Relaxed structures from a DFT study of these cases:
- a 2-atom W cluster on hydroxylated α-Al2O3(0001), with 15.3 bridging OH per nm²
- a single W adatom on hydroxylated α-Al2O3(0001), with 15.3 bridging OH per nm²
- a 3-atom W cluster on hydroxylated α-Al2O3(0001), with 15.3 bridging OH per nm²
- a 4-atom W cluster on hydroxylated α-Al2O3(0001), with 15.3 bridging OH per nm²
- a 5-atom W cluster on hydroxylated α-Al2O3(0001), with 15.3 bridging OH per nm²
- a 6-atom W cluster on hydroxylated α-Al2O3(0001), with 15.3 bridging OH per nm²

They can include metastable forms and reference structures, such as a clean host or a free molecule. Learned potentials proposed many of the starting structures, and made any amorphous part.

A slab (Al49H21O84W5), relaxed in PBEsol with the first 35 atoms held:
159
Lattice="12.5758 0 0 -6.2879 10.891 0 0 0 26" pbc="T T F"
Al 0.001 0 2
Al 8.085 1.556 2
Al 3.594 3.112 2
Al -0.897 4.668 2
Al 7.187 6.224 2
Al 2.696 7.78 2
Al -1.796 9.336 2
O 11.002 0.59 2.137
O 1.299 1.069 2.137
O 3.871 1.453 2.137
O 6.511 2.146 2.137
O 9.383 2.625 2.137
O -0.621 3.009 2.137
O 2.019 3.702 2.137
O 4.892 4.181 2.137
O 7.464 4.565 2.137
O -2.472 5.258 2.137
O 0.401 5.737 2.137
O 2.972 6.121 2.137
O 5.612 6.814 2.137
O -4.091 7.293 2.137
O -1.519 7.677 2.137
O 1.121 8.369 2.137
O 3.994 8.848 2.137
O 6.565 9.233 2.137
O -3.37 9.925 2.137
O -0.498 10.404 2.137
O 2.074 10.788 2.137
Al 5.39 1.038 3.002
Al 0.899 2.594 3.002
Al 8.984 4.149 3.002
Al 4.492 5.705 3.002
Al 0.001 7.261 3.002
Al -4.49 8.817 3.002
Al 3.594 10.373 3.002
Al 2.698 0.518 3.293
Al 10.778 2.074 3.289
Al 6.288 3.634 3.293
Al 1.801 5.19 3.294
Al -2.695 6.745 3.293
Al 5.39 8.294 3.294
Al 0.897 9.852 3.295
O 4.272 0.069 4.296
O 6.782 0.552 4.289
O 9.594 0.926 4.287
O -0.216 1.626 4.291
O 2.299 2.114 4.295
O 5.106 2.485 4.289
O 7.871 3.177 4.28
O 10.39 3.665 4.29
O 0.618 4.042 4.291
O 3.374 4.738 4.29
O 5.891 5.227 4.281
O 8.707 5.597 4.285
O -1.108 6.296 4.287
O 1.399 6.784 4.297
O 4.212 7.158 4.286
O 6.971 7.846 4.286
O -3.091 8.338 4.286
O -0.282 8.715 4.296
O 2.476 9.402 4.294
O 4.986 9.892 4.285
O -4.775 10.27 4.287
Al 8.075 1.555 5.149
Al 6.283 10.886 5.144
Al 3.601 3.123 5.171
Al -0.892 4.678 5.151
Al 7.186 6.219 5.179
Al 2.705 7.78 5.18
Al -1.8 9.334 5.173
Al 5.383 1.04 5.632
Al 0.918 2.592 5.612
Al 8.982 4.157 5.612
Al 4.508 5.712 5.63
Al 0.009 7.269 5.631
Al -4.503 8.805 5.623
Al 3.575 10.356 5.625
O 9.207 2.495 6.449
O 8.338 0.106 6.498
O 11.179 0.487 6.473
O 1.102 0.959 6.493
O 3.858 1.671 6.503
O 6.7 2.039 6.479
O -0.595 3.211 6.513
O 2.205 3.596 6.497
O 4.722 4.069 6.467
O 7.468 4.785 6.46
O -2.246 5.152 6.463
O 0.235 5.616 6.491
O 2.986 6.366 6.478
O 5.806 6.697 6.489
O 8.305 7.177 6.465
O -1.521 7.889 6.491
O 1.306 8.274 6.501
O 3.803 8.74 6.497
O 6.541 9.443 6.468
O -3.2 9.807 6.482
O -0.706 10.3 6.507
Al 2.691 0.509 7.419
Al 10.768 2.069 7.357
Al 6.316 3.662 7.442
Al 1.864 5.231 7.411
Al -2.703 6.739 7.402
Al 0.853 9.844 7.449
Al 5.384 8.265 7.46
Al 8.07 1.539 7.716
Al -0.855 4.666 7.73
Al 6.268 10.827 7.706
Al 3.651 3.132 7.754
Al 7.209 6.239 7.787
Al 2.678 7.811 7.788
Al -1.867 9.327 7.772
H 9.514 3.973 8.354
H 9.903 0.087 8.531
H 0.517 1.931 8.53
O 7.755 3.089 8.548
O 10.425 3.583 8.53
O 8.784 5.74 8.535
O 9.636 1.049 8.646
O 2.351 2.087 8.614
H 1.216 3.373 8.637
O 3.205 4.658 8.61
O 6.052 5.127 8.619
O 1.505 6.672 8.585
H -0.411 6.833 8.585
O 4.209 7.319 8.625
O 6.766 7.773 8.641
O -2.988 8.187 8.611
O -0.319 8.894 8.616
O 2.259 9.364 8.62
O 5.07 9.819 8.591
O -4.774 10.447 8.585
H 4.856 0.444 8.74
O 6.851 0.507 8.663
O -0.375 1.519 8.657
O 5.159 2.755 8.663
O 0.693 4.224 8.701
H 3.951 5.294 8.715
O -1.201 6.225 8.682
H 7.521 8.4 8.705
O -2.284 10.861 8.675
H 5.624 1.914 8.85
H 2.559 1.879 9.547
H 7.928 3.114 9.535
H 6.249 4.847 9.528
H 9.061 5.646 9.51
H 1.489 6.387 9.533
H 4.419 7.53 9.547
H -2.805 7.902 9.53
H -4.688 10.581 9.546
H 7.194 0.394 9.585
H -0.206 9.011 9.573
H 2.284 9.537 9.582
H 5.176 9.877 9.574
W 10.4 3.596 10.705
W 9.738 1.265 10.844
W -0.615 1.687 10.819
W 0.262 4.205 10.863
W -1.284 5.83 10.902

A slab (Al49H21O84W5), relaxed in rev-vdW-DF2 with the first 35 atoms held:
159
Lattice="12.5758 0 0 -6.2879 10.891 0 0 0 26" pbc="T T F"
Al 0.001 0 2
Al 8.085 1.556 2
Al 3.594 3.112 2
Al -0.897 4.668 2
Al 7.187 6.224 2
Al 2.696 7.78 2
Al -1.796 9.336 2
O 11.002 0.59 2.137
O 1.299 1.069 2.137
O 3.871 1.453 2.137
O 6.511 2.146 2.137
O 9.383 2.625 2.137
O -0.621 3.009 2.137
O 2.019 3.702 2.137
O 4.892 4.181 2.137
O 7.464 4.565 2.137
O -2.472 5.258 2.137
O 0.401 5.737 2.137
O 2.972 6.121 2.137
O 5.612 6.814 2.137
O -4.091 7.293 2.137
O -1.519 7.677 2.137
O 1.121 8.369 2.137
O 3.994 8.848 2.137
O 6.565 9.233 2.137
O -3.37 9.925 2.137
O -0.498 10.404 2.137
O 2.074 10.788 2.137
Al 5.39 1.038 3.002
Al 0.899 2.594 3.002
Al 8.984 4.149 3.002
Al 4.492 5.705 3.002
Al 0.001 7.261 3.002
Al -4.49 8.817 3.002
Al 3.594 10.373 3.002
Al 2.697 0.518 3.301
Al 10.778 2.073 3.298
Al 6.288 3.633 3.301
Al 1.801 5.19 3.302
Al -2.696 6.744 3.3
Al 5.391 8.295 3.301
Al 0.898 9.853 3.302
O 4.272 0.069 4.305
O 6.785 0.552 4.299
O 9.594 0.928 4.299
O -0.218 1.624 4.303
O 2.299 2.114 4.305
O 5.106 2.487 4.3
O 7.87 3.175 4.292
O 10.391 3.664 4.301
O 0.616 4.043 4.302
O 3.373 4.736 4.3
O 5.892 5.226 4.291
O 8.706 5.598 4.294
O -1.11 6.294 4.297
O 1.4 6.783 4.304
O 4.211 7.16 4.295
O 6.97 7.845 4.296
O -3.09 8.338 4.294
O -0.283 8.716 4.304
O 2.476 9.401 4.303
O 4.987 9.892 4.296
O -4.775 10.272 4.296
Al 8.076 1.555 5.168
Al 3.6 3.122 5.186
Al -0.894 4.677 5.167
Al 7.187 6.219 5.192
Al 2.703 7.779 5.189
Al -1.8 9.335 5.185
Al 6.285 10.886 5.162
Al 5.384 1.04 5.648
Al 0.914 2.593 5.631
Al 8.981 4.154 5.63
Al 4.507 5.712 5.645
Al 0.006 7.269 5.644
Al -4.501 8.806 5.639
Al 3.578 10.358 5.642
O 8.341 0.103 6.522
O 11.178 0.485 6.501
O 1.103 0.961 6.515
O 3.86 1.671 6.523
O 6.699 2.038 6.503
O 9.207 2.497 6.481
O -0.599 3.208 6.538
O 2.2 3.598 6.519
O 4.721 4.071 6.491
O 7.466 4.783 6.482
O -2.253 5.15 6.486
O 0.232 5.619 6.509
O 2.984 6.363 6.493
O 5.804 6.7 6.507
O 8.307 7.179 6.486
O -1.521 7.888 6.511
O 1.303 8.273 6.516
O 3.804 8.741 6.516
O 6.545 9.443 6.489
O -3.198 9.81 6.499
O -0.701 10.3 6.524
Al 2.693 0.511 7.443
Al 10.768 2.063 7.401
Al 1.856 5.234 7.433
Al -2.702 6.739 7.431
Al 6.313 3.66 7.467
Al 5.388 8.267 7.482
Al 0.856 9.841 7.468
Al 8.068 1.54 7.749
Al 6.27 10.83 7.738
Al 3.641 3.135 7.783
Al -0.864 4.667 7.755
Al 7.207 6.239 7.81
Al 2.684 7.811 7.802
Al -1.863 9.327 7.793
H 9.52 3.952 8.413
H 9.841 0.086 8.593
H 0.502 1.936 8.582
O 2.363 2.08 8.648
O 7.753 3.093 8.583
O 10.434 3.583 8.583
O 3.195 4.662 8.641
O 6.05 5.132 8.645
O 8.778 5.744 8.568
O 1.512 6.684 8.614
H -0.428 6.835 8.62
O -2.987 8.195 8.639
O -0.315 8.893 8.647
O 5.086 9.806 8.621
O -4.768 10.448 8.614
O 6.856 0.498 8.693
O 9.622 1.054 8.692
O -0.381 1.515 8.699
O 5.148 2.77 8.698
H 1.181 3.388 8.682
O 0.678 4.24 8.733
O -1.209 6.224 8.708
O 4.211 7.317 8.652
O 6.769 7.769 8.674
H 7.521 8.394 8.748
O 2.276 9.368 8.653
O -2.273 10.86 8.701
H 4.865 0.439 8.768
H 3.938 5.294 8.758
H 5.583 1.938 8.952
H 9.02 5.684 9.544
H 7.174 0.375 9.619
H 2.58 1.877 9.58
H 7.863 3.122 9.572
H 6.22 4.875 9.566
H 1.532 6.409 9.562
H 4.41 7.512 9.58
H -2.821 7.942 9.569
H -0.232 9.01 9.607
H 2.168 9.402 9.622
H 5.206 9.801 9.598
H -4.66 10.563 9.574
W 10.405 3.611 10.799
W -0.608 1.691 10.916
W 9.735 1.27 10.955
W 0.277 4.235 10.951
W -1.282 5.863 10.993

A slab (Al49H21O84W5), relaxed in PBEsol with the first 35 atoms held:
159
Lattice="12.5758 0 0 -6.2879 10.891 0 0 0 26" pbc="T T F"
Al 0.001 0 2
Al 8.085 1.556 2
Al 3.594 3.112 2
Al -0.897 4.668 2
Al 7.187 6.224 2
Al 2.696 7.78 2
Al -1.796 9.336 2
O 11.002 0.59 2.137
O 1.299 1.069 2.137
O 3.871 1.453 2.137
O 6.511 2.146 2.137
O 9.383 2.625 2.137
O -0.621 3.009 2.137
O 2.019 3.702 2.137
O 4.892 4.181 2.137
O 7.464 4.565 2.137
O -2.472 5.258 2.137
O 0.401 5.737 2.137
O 2.972 6.121 2.137
O 5.612 6.814 2.137
O -4.091 7.293 2.137
O -1.519 7.677 2.137
O 1.121 8.369 2.137
O 3.994 8.848 2.137
O 6.565 9.233 2.137
O -3.37 9.925 2.137
O -0.498 10.404 2.137
O 2.074 10.788 2.137
Al 5.39 1.038 3.002
Al 0.899 2.594 3.002
Al 8.984 4.149 3.002
Al 4.492 5.705 3.002
Al 0.001 7.261 3.002
Al -4.49 8.817 3.002
Al 3.594 10.373 3.002
Al 2.697 0.519 3.294
Al 10.782 2.076 3.287
Al 6.287 3.632 3.291
Al 1.797 5.187 3.295
Al -2.693 6.744 3.295
Al 5.39 8.296 3.293
Al 0.896 9.851 3.293
O 4.273 0.068 4.29
O 6.782 0.562 4.283
O 9.605 0.933 4.284
O -0.213 1.62 4.288
O 2.297 2.113 4.292
O 5.108 2.491 4.291
O 7.864 3.182 4.281
O 10.381 3.666 4.287
O 0.617 4.043 4.287
O 3.376 4.737 4.292
O 5.89 5.226 4.293
O 8.696 5.599 4.291
O -1.113 6.291 4.288
O 1.398 6.779 4.292
O 4.21 7.156 4.292
O 6.968 7.848 4.294
O -3.094 8.335 4.291
O -0.28 8.711 4.289
O 2.48 9.399 4.286
O 4.991 9.89 4.285
O -4.77 10.267 4.291
Al 8.082 1.555 5.138
Al 3.595 3.115 5.171
Al -0.895 4.67 5.166
Al 7.182 6.225 5.173
Al 2.694 7.775 5.172
Al -1.792 9.334 5.173
Al -6.282 10.885 5.152
Al 5.382 1.038 5.628
Al 0.91 2.594 5.622
Al 8.976 4.161 5.616
Al 4.484 5.712 5.63
Al 0.001 7.258 5.635
Al -4.486 8.811 5.63
Al 3.586 10.362 5.609
O 8.335 0.114 6.439
O 11.209 0.471 6.472
O 1.116 0.968 6.505
O 3.87 1.685 6.486
O 6.692 2.063 6.489
O 9.169 2.516 6.461
O -0.617 3.215 6.47
O 2.205 3.592 6.492
O 4.7 4.082 6.488
O 7.463 4.77 6.505
O -2.282 5.144 6.469
O 0.214 5.618 6.491
O 2.969 6.348 6.493
O 5.796 6.696 6.501
O 8.3 7.174 6.487
O -1.518 7.898 6.487
O 1.309 8.26 6.492
O 3.815 8.747 6.488
O 6.564 9.451 6.486
O -3.187 9.812 6.491
O -0.691 10.296 6.476
Al 10.765 2.08 7.316
Al 2.722 0.521 7.434
Al 6.261 3.64 7.409
Al 1.792 5.182 7.438
Al -2.683 6.732 7.418
Al 5.388 8.295 7.432
Al 0.875 9.849 7.429
Al 0.031 0 7.727
Al 8.041 1.547 7.703
Al 3.565 3.135 7.763
Al -0.927 4.67 7.763
Al 7.176 6.248 7.766
Al 2.675 7.8 7.76
Al -1.822 9.346 7.766
H 3.306 10.863 8.372
O 9.648 0.974 8.471
O 10.481 3.506 8.531
O 6.91 0.451 8.59
O 5.131 2.66 8.6
O 0.613 4.163 8.599
O 6.062 5.087 8.646
O 8.718 5.732 8.592
O 1.532 6.667 8.643
O 4.216 7.341 8.629
O -2.962 8.208 8.637
O -0.283 8.878 8.629
O 2.333 9.387 8.573
O -4.741 10.425 8.606
H 4.875 0.587 8.675
O -0.456 1.499 8.733
O 2.44 1.999 8.651
H 8.512 3.706 8.655
O 3.171 4.662 8.666
H 3.92 5.302 8.694
O -1.325 6.197 8.66
H -0.559 6.819 8.705
O 6.767 7.781 8.657
H 7.543 8.391 8.685
O 5.171 9.832 8.689
O -2.203 10.886 8.656
H 0.25 2.192 8.834
O 7.784 3.037 8.799
H 2.832 1.707 9.49
H 5.257 2.901 9.529
H 10.541 3.287 9.514
H 0.736 4.378 9.536
H 6.422 4.846 9.514
H 8.926 5.934 9.517
H 1.892 6.387 9.5
H 4.331 7.665 9.538
H -2.569 7.923 9.477
H -0.124 9.205 9.535
H 5.567 9.498 9.518
H -4.609 10.672 9.533
H 7.194 0.325 9.553
H 2.227 9.537 9.559
W 10.704 1.039 10.383
W 8.567 2.203 10.916
W 8.468 0.142 11.959
W 10.388 2.004 12.522
W 4.407 10.555 12.486

A slab (Al49H21O84W5), relaxed in rev-vdW-DF2 with the first 35 atoms held:
159
Lattice="12.5758 0 0 -6.2879 10.891 0 0 0 26" pbc="T T F"
Al 0.001 0 2
Al 8.085 1.556 2
Al 3.594 3.112 2
Al -0.897 4.668 2
Al 7.187 6.224 2
Al 2.696 7.78 2
Al -1.796 9.336 2
O 11.002 0.59 2.137
O 1.299 1.069 2.137
O 3.871 1.453 2.137
O 6.511 2.146 2.137
O 9.383 2.625 2.137
O -0.621 3.009 2.137
O 2.019 3.702 2.137
O 4.892 4.181 2.137
O 7.464 4.565 2.137
O -2.472 5.258 2.137
O 0.401 5.737 2.137
O 2.972 6.121 2.137
O 5.612 6.814 2.137
O -4.091 7.293 2.137
O -1.519 7.677 2.137
O 1.121 8.369 2.137
O 3.994 8.848 2.137
O 6.565 9.233 2.137
O -3.37 9.925 2.137
O -0.498 10.404 2.137
O 2.074 10.788 2.137
Al 5.39 1.038 3.002
Al 0.899 2.594 3.002
Al 8.984 4.149 3.002
Al 4.492 5.705 3.002
Al 0.001 7.261 3.002
Al -4.49 8.817 3.002
Al 3.594 10.373 3.002
Al 2.697 0.519 3.302
Al 10.782 2.076 3.295
Al 6.287 3.632 3.3
Al 1.797 5.188 3.303
Al -2.693 6.744 3.303
Al 5.39 8.296 3.301
Al 0.897 9.851 3.301
O 4.272 0.067 4.3
O 6.784 0.561 4.293
O 9.604 0.934 4.293
O -0.214 1.618 4.298
O 2.298 2.112 4.303
O 5.107 2.492 4.301
O 7.864 3.18 4.292
O 10.382 3.667 4.296
O 0.618 4.045 4.296
O 3.375 4.735 4.302
O 5.891 5.224 4.303
O 8.695 5.601 4.301
O -1.114 6.291 4.297
O 1.4 6.779 4.301
O 4.209 7.157 4.302
O 6.967 7.847 4.304
O -3.092 8.335 4.301
O -0.281 8.713 4.299
O 2.479 9.398 4.297
O 4.993 9.89 4.296
O -4.771 10.269 4.301
Al 8.083 1.555 5.154
Al 3.595 3.114 5.186
Al -0.895 4.671 5.178
Al 7.181 6.226 5.187
Al 2.693 7.775 5.186
Al -1.793 9.335 5.187
Al -6.283 10.885 5.168
Al 5.382 1.038 5.645
Al 0.911 2.594 5.639
Al 8.977 4.162 5.632
Al 4.484 5.71 5.646
Al -4.486 8.811 5.647
Al 3.586 10.361 5.626
Al 0 7.259 5.651
O 8.339 0.113 6.465
O 11.204 0.475 6.495
O 1.115 0.969 6.527
O 3.869 1.681 6.509
O 6.692 2.062 6.511
O 9.174 2.518 6.48
O -0.616 3.215 6.488
O 2.204 3.593 6.511
O 4.702 4.08 6.509
O 7.462 4.768 6.526
O -2.282 5.149 6.486
O 0.218 5.621 6.51
O 2.968 6.345 6.513
O 5.796 6.698 6.518
O 8.301 7.175 6.508
O -1.52 7.897 6.509
O 1.307 8.262 6.513
O 3.814 8.746 6.509
O 6.564 9.45 6.507
O -3.189 9.814 6.511
O -0.689 10.296 6.498
Al 10.769 2.085 7.343
Al 6.261 3.638 7.436
Al -2.684 6.732 7.447
Al 2.718 0.52 7.462
Al 1.794 5.182 7.464
Al 5.388 8.293 7.455
Al 0.875 9.849 7.454
Al 8.047 1.55 7.73
Al 0.026 0 7.757
Al 3.566 3.133 7.79
Al -0.922 4.676 7.783
Al 7.176 6.245 7.792
Al 2.676 7.798 7.786
Al -1.823 9.346 7.792
H 3.347 10.889 8.416
O 9.648 0.994 8.516
O 6.917 0.454 8.619
O 5.13 2.656 8.631
O 10.486 3.518 8.556
O 0.613 4.171 8.63
O 8.717 5.734 8.625
O 2.328 9.378 8.61
O -4.746 10.427 8.638
H 4.864 0.59 8.722
O 2.432 2.004 8.678
H 8.5 3.714 8.686
O 3.173 4.658 8.695
O 6.055 5.092 8.671
H 3.92 5.296 8.735
O -1.324 6.196 8.689
O 1.529 6.671 8.671
H -0.563 6.818 8.748
O 4.217 7.335 8.654
O 6.767 7.774 8.689
O -2.967 8.214 8.665
H 7.538 8.385 8.729
O -0.286 8.881 8.659
O 5.161 9.824 8.702
O -2.205 10.883 8.686
O -0.454 1.504 8.765
O 7.778 3.041 8.819
H 0.264 2.179 8.864
H 2.779 1.741 9.546
H 10.556 3.339 9.538
H -2.614 7.953 9.531
H 7.171 0.33 9.58
H 5.256 2.872 9.566
H 0.734 4.37 9.571
H 6.366 4.876 9.563
H 8.916 5.918 9.555
H 1.851 6.414 9.551
H 4.345 7.622 9.572
H -0.149 9.188 9.575
H 2.214 9.497 9.591
H 5.521 9.51 9.553
H -4.605 10.648 9.571
W 10.695 1.096 10.468
W 8.538 2.261 11.003
W 8.457 0.187 12.052
W 10.392 2.08 12.601
W 4.418 10.61 12.58

A slab (Al49H21O84W6, net moment 2 μB), relaxed in r2SCAN+rVV10 with the first 35 atoms held:
160
Lattice="12.5758 0 0 -6.2879 10.891 0 0 0 26" pbc="T T F"
Al 0.001 0 2
Al 8.085 1.556 2
Al 3.594 3.112 2
Al -0.897 4.668 2
Al 7.187 6.224 2
Al 2.696 7.78 2
Al -1.796 9.336 2
O 11.002 0.59 2.137
O 1.299 1.069 2.137
O 3.871 1.453 2.137
O 6.511 2.146 2.137
O 9.383 2.625 2.137
O -0.621 3.009 2.137
O 2.019 3.702 2.137
O 4.892 4.181 2.137
O 7.464 4.565 2.137
O -2.472 5.258 2.137
O 0.401 5.737 2.137
O 2.972 6.121 2.137
O 5.612 6.814 2.137
O -4.091 7.293 2.137
O -1.519 7.677 2.137
O 1.121 8.369 2.137
O 3.994 8.848 2.137
O 6.565 9.233 2.137
O -3.37 9.925 2.137
O -0.498 10.404 2.137
O 2.074 10.788 2.137
Al 5.39 1.038 3.002
Al 0.899 2.594 3.002
Al 8.984 4.149 3.002
Al 4.492 5.705 3.002
Al 0.001 7.261 3.002
Al -4.49 8.817 3.002
Al 3.594 10.373 3.002
Al 2.696 0.52 3.283
Al 10.78 2.073 3.281
Al 6.287 3.628 3.281
Al 1.798 5.186 3.283
Al -2.692 6.743 3.276
Al 5.389 8.3 3.28
Al 0.899 9.855 3.282
O 4.279 0.069 4.275
O 6.789 0.56 4.281
O 9.598 0.931 4.28
O -0.217 1.622 4.284
O 2.297 2.115 4.281
O 5.108 2.49 4.28
O 7.87 3.174 4.278
O 10.381 3.669 4.277
O 0.616 4.045 4.282
O 3.376 4.735 4.282
O 5.885 5.232 4.276
O 8.704 5.599 4.274
O -1.109 6.285 4.278
O 1.399 6.781 4.284
O 4.207 7.157 4.284
O 6.967 7.847 4.271
O -3.092 8.336 4.274
O -0.281 8.711 4.275
O 2.479 9.401 4.282
O 4.992 9.893 4.282
O -4.782 10.266 4.28
Al -0.895 4.662 5.146
Al 7.186 6.224 5.124
Al -1.793 9.339 5.145
Al 12.571 0.002 5.159
Al 8.085 1.552 5.157
Al 3.596 3.112 5.157
Al 2.696 7.781 5.157
Al 5.39 1.038 5.619
Al 0.9 2.588 5.619
Al 8.979 4.137 5.599
Al 4.484 5.707 5.617
Al 0.011 7.26 5.61
Al -4.494 8.829 5.603
Al 3.587 10.377 5.614
O 7.442 4.78 6.428
O 8.274 7.183 6.438
O -1.51 7.886 6.443
O -3.176 9.825 6.432
O 8.359 0.121 6.47
O 11.188 0.469 6.475
O 1.112 0.949 6.466
O 3.871 1.678 6.467
O 6.696 2.037 6.479
O 9.201 2.515 6.463
O -0.623 3.23 6.466
O 2.2 3.591 6.471
O 4.7 4.076 6.461
O -2.271 5.147 6.455
O 0.209 5.639 6.495
O 2.97 6.347 6.471
O 5.797 6.726 6.475
O 1.308 8.258 6.47
O 3.801 8.746 6.469
O 6.563 9.431 6.483
O -0.679 10.292 6.464
Al -2.7 6.759 7.305
Al 2.704 0.509 7.395
Al 10.781 2.068 7.405
Al 6.266 3.626 7.405
Al 1.81 5.187 7.414
Al 5.358 8.304 7.381
Al 0.896 9.848 7.406
Al -0.008 0.018 7.739
Al 8.071 1.568 7.73
Al 3.562 3.123 7.732
Al -0.888 4.67 7.717
Al 7.164 6.209 7.67
Al 2.667 7.796 7.735
Al -1.817 9.348 7.718
H 8.811 4.718 8.384
O 8.759 5.696 8.469
O -2.981 8.201 8.465
O 6.938 0.44 8.614
O 9.606 1.108 8.587
O -0.429 1.536 8.625
O 2.43 1.99 8.597
O 5.095 2.676 8.602
O 7.702 3.134 8.55
O -2.043 3.582 8.599
O 0.631 4.217 8.58
O 3.174 4.651 8.627
O 6.04 5.125 8.568
O 1.547 6.669 8.621
O 4.23 7.336 8.574
H 7.577 8.384 8.601
O -0.286 8.857 8.56
O 2.272 9.318 8.631
O 5.173 9.751 8.61
O -4.755 10.411 8.556
O -2.223 10.861 8.619
H 4.813 0.587 8.682
H 0.324 2.148 8.679
H 3.938 5.251 8.659
O -1.38 6.156 8.731
H 3.013 9.945 8.661
H -0.663 6.813 8.831
O 6.878 7.706 8.755
H 7.287 0.154 9.462
H 9.776 1.36 9.496
H 2.757 1.723 9.459
H 5.204 3.014 9.496
H -1.804 3.342 9.502
H 7.659 3.304 9.505
H 0.773 4.414 9.506
H 6.297 5.025 9.517
H 1.896 6.401 9.475
H 4.356 7.553 9.499
H -2.952 8.039 9.45
H -0.171 9.053 9.491
H 5.468 9.544 9.5
H -4.54 10.514 9.486
W -2.85 5.896 10.515
W 7.636 7.055 10.853
W 7.561 4.943 12.127
W -2.604 7.503 12.327
W -2.75 5.184 12.904
W 7.829 7.043 13.289

A slab (Al49H21O84W6, net moment 2 μB), relaxed in r2SCAN+rVV10 with the first 35 atoms held:
160
Lattice="12.5758 0 0 -6.2879 10.891 0 0 0 26" pbc="T T F"
Al 0.001 0 2
Al 8.085 1.556 2
Al 3.594 3.112 2
Al -0.897 4.668 2
Al 7.187 6.224 2
Al 2.696 7.78 2
Al -1.796 9.336 2
O 11.002 0.59 2.137
O 1.299 1.069 2.137
O 3.871 1.453 2.137
O 6.511 2.146 2.137
O 9.383 2.625 2.137
O -0.621 3.009 2.137
O 2.019 3.702 2.137
O 4.892 4.181 2.137
O 7.464 4.565 2.137
O -2.472 5.258 2.137
O 0.401 5.737 2.137
O 2.972 6.121 2.137
O 5.612 6.814 2.137
O -4.091 7.293 2.137
O -1.519 7.677 2.137
O 1.121 8.369 2.137
O 3.994 8.848 2.137
O 6.565 9.233 2.137
O -3.37 9.925 2.137
O -0.498 10.404 2.137
O 2.074 10.788 2.137
Al 5.39 1.038 3.002
Al 0.899 2.594 3.002
Al 8.984 4.149 3.002
Al 4.492 5.705 3.002
Al 0.001 7.261 3.002
Al -4.49 8.817 3.002
Al 3.594 10.373 3.002
Al 2.695 0.518 3.284
Al 10.781 2.075 3.283
Al 6.288 3.628 3.278
Al 1.796 5.188 3.282
Al -2.69 6.744 3.279
Al 5.389 8.301 3.281
Al 0.898 9.853 3.284
O 4.277 0.061 4.281
O 6.789 0.561 4.283
O 9.599 0.935 4.285
O -0.216 1.62 4.284
O 2.296 2.113 4.278
O 5.108 2.486 4.277
O 7.87 3.172 4.281
O 10.382 3.667 4.279
O 0.615 4.042 4.28
O 3.374 4.734 4.271
O 5.889 5.232 4.273
O 8.702 5.601 4.27
O -1.11 6.287 4.277
O 1.399 6.784 4.275
O 4.207 7.158 4.282
O 6.969 7.848 4.275
O -3.092 8.338 4.278
O -0.283 8.712 4.278
O 2.479 9.404 4.279
O 4.995 9.895 4.283
O -4.778 10.266 4.287
Al 3.59 3.112 5.141
Al 7.19 6.227 5.119
Al -0.002 0.003 5.164
Al 8.088 1.551 5.157
Al -0.891 4.667 5.154
Al 2.688 7.781 5.156
Al -1.792 9.328 5.159
Al 5.383 1.023 5.611
Al 0.896 2.591 5.623
Al 8.995 4.146 5.602
Al 4.478 5.718 5.606
Al 0.004 7.257 5.616
Al -4.49 8.825 5.611
Al 3.589 10.378 5.617
O 4.693 4.071 6.426
O 7.456 4.775 6.427
O -2.275 5.147 6.443
O 8.359 0.127 6.474
O 11.187 0.475 6.477
O 1.114 0.954 6.476
O 3.866 1.666 6.456
O 6.697 2.033 6.478
O 9.182 2.526 6.493
O -0.622 3.227 6.474
O 2.204 3.587 6.474
O 0.224 5.627 6.471
O 2.965 6.342 6.459
O 5.81 6.728 6.469
O 8.297 7.192 6.457
O -1.517 7.898 6.462
O 1.307 8.254 6.467
O 3.801 8.744 6.455
O 6.57 9.438 6.493
O -3.183 9.808 6.47
O -0.68 10.295 6.472
Al 6.255 3.616 7.312
Al 2.701 0.502 7.407
Al 10.784 2.069 7.415
Al 1.804 5.183 7.416
Al -2.67 6.736 7.385
Al 5.36 8.317 7.379
Al 0.904 9.844 7.403
Al -0.008 0.022 7.748
Al 8.056 1.57 7.743
Al 3.573 3.092 7.707
Al -0.911 4.685 7.723
Al 7.206 6.227 7.651
Al 2.681 7.782 7.733
Al -1.814 9.346 7.739
O 5.129 2.669 8.55
O 6.038 5.089 8.501
O 8.729 5.738 8.481
O 4.255 7.336 8.536
O 6.931 0.455 8.615
O 9.589 1.121 8.594
O -0.432 1.537 8.639
O 2.453 1.983 8.614
O 10.502 3.571 8.579
H 8.519 3.697 8.553
O 0.616 4.218 8.597
O 3.241 4.65 8.551
H 5.112 5.399 8.585
O -1.316 6.206 8.614
O 1.569 6.658 8.623
O -2.967 8.213 8.589
O -0.272 8.874 8.568
O 2.272 9.313 8.617
O 5.146 9.769 8.586
O -4.762 10.421 8.584
O -2.216 10.866 8.629
H 4.823 0.591 8.677
H 0.305 2.168 8.7
O 7.689 3.181 8.675
H -0.567 6.824 8.657
H 7.621 8.305 8.712
H 3.018 9.932 8.657
O 6.844 7.701 8.772
H 8.827 5.871 9.443
H 7.253 0.203 9.484
H 9.754 1.335 9.513
H 2.816 1.732 9.468
H 5.171 2.958 9.485
H -1.85 3.386 9.495
H 0.71 4.511 9.507
H 3.174 4.7 9.519
H 1.873 6.499 9.528
H 4.361 7.426 9.501
H -2.705 7.936 9.472
H -0.095 9.057 9.491
H 5.286 9.56 9.513
H -4.592 10.661 9.495
W 6.926 4.439 10.479
W 6.685 6.905 10.864
W 4.762 5.72 11.745
W 8.161 5.636 12.276
W 6.069 3.859 12.639
W 6.279 6.097 13.606
